Relaxed surfaces of YBO3 (C2/c)

Miller indices refer to the conventional cell with roughly a = 11.3 Å, b = 6.5 Å, c = 9.6 Å, beta = 112.9°. A slab's termination, or an adsorbate's site, needn't be the most stable one. Unless it was free, the lattice is the bulk crystal's, which may come from another functional.

A (010) slab (24 B, 72 O and 24 Y atoms), relaxed in r2SCAN:
120
Lattice="9.5616 0 0 4.3923 10.438 0 0 0 27.9097" pbc="T T F"
O 10.58 4.749 7.95
O 8.154 5.689 7.95
B 7.725 1.319 8.105
O 9.066 1.339 8.144
O 6.792 2.296 8.131
O 11.942 8.142 8.131
O 9.668 9.099 8.144
B 11.01 9.119 8.105
O 7.171 0 8.232
O 2.872 1.155 8.593
B 9.367 5.219 8.557
O 6.301 9.283 8.593
Y 5.007 0.896 9.103
Y 1.173 2.59 9.051
Y 6.732 4.338 9.097
Y 12.003 6.1 9.097
Y 8 7.848 9.051
Y 4.166 9.542 9.103
B 2.39 0 9.39
O 8.923 4.055 9.476
O 9.812 6.383 9.476
O 4.587 5.219 9.738
O 4.93 2.906 10.087
O 2.636 3.921 10.109
O 6.537 6.517 10.109
O 4.244 7.532 10.087
O 1.246 0.495 10.219
O 7.927 9.943 10.219
B 4.041 3.974 10.429
B 5.132 6.464 10.429
B 8.849 3.96 10.947
B 9.886 6.478 10.947
O 6.026 0.509 11.084
O 12.709 9.929 11.084
O 9.744 2.899 11.333
O 7.42 3.899 11.272
O 11.315 6.539 11.272
O 8.99 7.539 11.333
O 9.367 5.219 11.59
B 7.171 0 11.805
O 4.108 4.104 11.925
O 5.065 6.334 11.925
Y 0.402 0.878 12.257
Y 5.873 2.598 12.317
Y 3.3 7.84 12.317
Y 8.772 9.56 12.257
Y 1.823 4.313 12.378
Y 7.35 6.125 12.378
O 7.672 1.12 12.677
O 11.062 9.318 12.677
B 4.587 5.219 12.796
O 2.39 0 13.102
O 4.352 1.309 13.365
O 2.061 2.32 13.375
O 7.112 8.118 13.375
O 4.821 9.129 13.365
O 5.731 4.719 13.515
O 3.442 5.719 13.515
B 2.954 1.246 13.734
B 6.219 9.191 13.734
B 7.735 1.246 14.176
B 11 9.191 14.176
O 10.512 4.719 14.394
O 8.223 5.719 14.394
O 9.133 1.309 14.545
O 6.842 2.32 14.535
O 11.893 8.118 14.535
O 9.602 9.129 14.545
O 7.171 0 14.808
B 9.367 5.219 15.114
O 2.891 1.12 15.233
O 6.282 9.318 15.233
Y 6.604 4.313 15.532
Y 12.131 6.125 15.532
Y 1.092 2.598 15.593
Y 8.081 7.84 15.593
Y 5.182 0.878 15.653
Y 13.552 9.56 15.653
O 8.889 4.104 15.985
O 9.846 6.334 15.985
B 2.39 0 16.105
O 4.587 5.219 16.319
O 4.964 2.899 16.577
O 2.639 3.899 16.638
O 6.534 6.539 16.638
O 4.21 7.539 16.577
O 1.245 0.509 16.826
O 7.928 9.929 16.826
B 4.068 3.96 16.963
B 5.105 6.478 16.963
B 8.822 3.974 17.48
B 9.913 6.464 17.48
O 6.027 0.495 17.691
O 12.708 9.943 17.691
O 9.71 2.906 17.823
O 7.417 3.921 17.801
O 11.318 6.517 17.801
O 9.024 7.532 17.823
O 9.367 5.219 18.172
O 4.142 4.055 18.434
O 5.031 6.383 18.434
B 7.171 0 18.52
Y 9.788 0.896 18.806
Y 1.951 4.338 18.813
Y 7.222 6.1 18.813
Y 8.947 9.542 18.806
Y 5.954 2.59 18.859
Y 12.781 7.848 18.859
O 7.653 1.155 19.317
O 11.082 9.283 19.317
B 4.587 5.219 19.352
O 2.39 0 19.678
B 2.944 1.319 19.804
O 4.286 1.339 19.766
O 2.012 2.296 19.779
O 7.162 8.142 19.779
O 4.887 9.099 19.766
B 6.229 9.119 19.804
O 5.8 4.749 19.96
O 3.374 5.689 19.96

A (31-1) slab (24 B, 72 O and 24 Y atoms), relaxed in r2SCAN:
120
Lattice="9.6028 0 0 -4.5027 10.4075 0 0 0 27.9012" pbc="T T F"
O 2.833 2.254 7.923
O 0.464 1.194 7.968
O -0.96 4.624 8.128
B -0.055 5.609 8.105
O 1.291 5.659 8.132
B -1.197 8.249 8.095
O -2.541 8.28 8.09
O -0.243 9.202 8.14
O -0.666 6.918 8.281
B 1.655 1.764 8.555
O 6.198 2.307 8.618
O 5.183 4.588 8.607
Y 4.46 0.961 9.026
Y 2.989 4.288 9.036
Y 8.419 2.562 9.058
Y 6.832 5.96 9.113
Y -4.026 9.647 9.092
Y 1.396 7.8 9.165
B 5.686 3.439 9.404
O 2.191 0.611 9.485
O 1.156 2.892 9.453
O 3.474 8.695 9.732
O 8.353 0.591 10.125
O 3.077 6.381 10.051
O 5.382 7.338 10.092
O 1.536 10.01 10.065
O 4.513 2.945 10.231
O 6.821 3.953 10.239
B 3.993 7.421 10.412
B 2.923 9.947 10.431
B 1.107 2.993 10.917
B 2.2 0.493 10.953
O -1.74 6.448 11.079
O 0.568 7.434 11.09
O -0.292 3.067 11.289
O 2.03 4.045 11.302
O -3.245 9.819 11.279
O 3.582 0.411 11.351
O 1.637 1.733 11.578
B -0.601 6.935 11.816
O 3.915 7.556 11.912
O 2.959 9.792 11.926
Y 7.732 4.313 12.249
Y 3.693 2.616 12.306
Y 2.211 6.015 12.322
Y 6.218 7.8 12.313
Y 0.668 9.613 12.325
Y -0.383 0.902 12.373
O -0.109 5.813 12.674
O -1.068 8.068 12.668
B 3.425 8.664 12.796
O 5.727 3.489 13.101
O 5.368 1.171 13.37
O 7.654 2.144 13.38
O 3.812 4.848 13.361
O 6.121 5.81 13.361
O 2.264 8.161 13.5
O 4.577 9.154 13.52
B 6.263 2.236 13.732
B 5.206 4.754 13.723
B -0.071 5.68 14.178
B -1.128 8.198 14.169
O 0.558 1.28 14.381
O 2.871 2.272 14.401
O -0.986 4.623 14.54
O 1.323 5.586 14.54
O -2.519 8.29 14.521
O -0.232 9.263 14.531
O -0.592 6.945 14.801
B 1.71 1.77 15.105
O 6.203 2.365 15.234
O 5.244 4.621 15.227
Y -4.085 9.531 15.528
Y 4.467 0.821 15.576
Y -1.083 2.634 15.589
Y 2.925 4.419 15.579
Y 1.442 7.817 15.596
Y -2.597 6.121 15.652
O 2.176 0.642 15.975
O 1.22 2.878 15.99
B 5.736 3.499 16.085
O 3.498 8.7 16.323
O 8.38 0.615 16.623
O 3.105 6.389 16.599
O 5.427 7.366 16.612
O 1.553 10.023 16.55
O 4.567 3 16.811
O 6.875 3.986 16.822
B 2.935 9.941 16.948
B 4.028 7.441 16.984
B 2.212 0.487 17.47
B 1.142 3.013 17.489
O -1.686 6.481 17.662
O 0.622 7.489 17.67
O 3.599 0.424 17.836
O -0.247 3.096 17.809
O 2.059 4.053 17.85
O -3.218 9.843 17.776
O 1.661 1.739 18.169
O 3.979 7.542 18.448
O 2.944 9.823 18.417
B -0.551 6.995 18.498
Y 3.739 2.634 18.737
Y 9.161 0.786 18.809
Y -1.697 4.474 18.788
Y -3.284 7.872 18.843
Y 2.146 6.146 18.866
Y 0.675 9.473 18.875
O -0.048 5.846 19.295
O -1.063 8.127 19.284
B 3.48 8.67 19.346
O 5.801 3.515 19.621
O 5.378 1.232 19.762
B 6.333 2.184 19.807
O 7.676 2.154 19.812
O 3.844 4.774 19.77
B 5.19 4.824 19.796
O 6.095 5.81 19.773
O 4.671 9.24 19.933
O 2.302 8.18 19.978
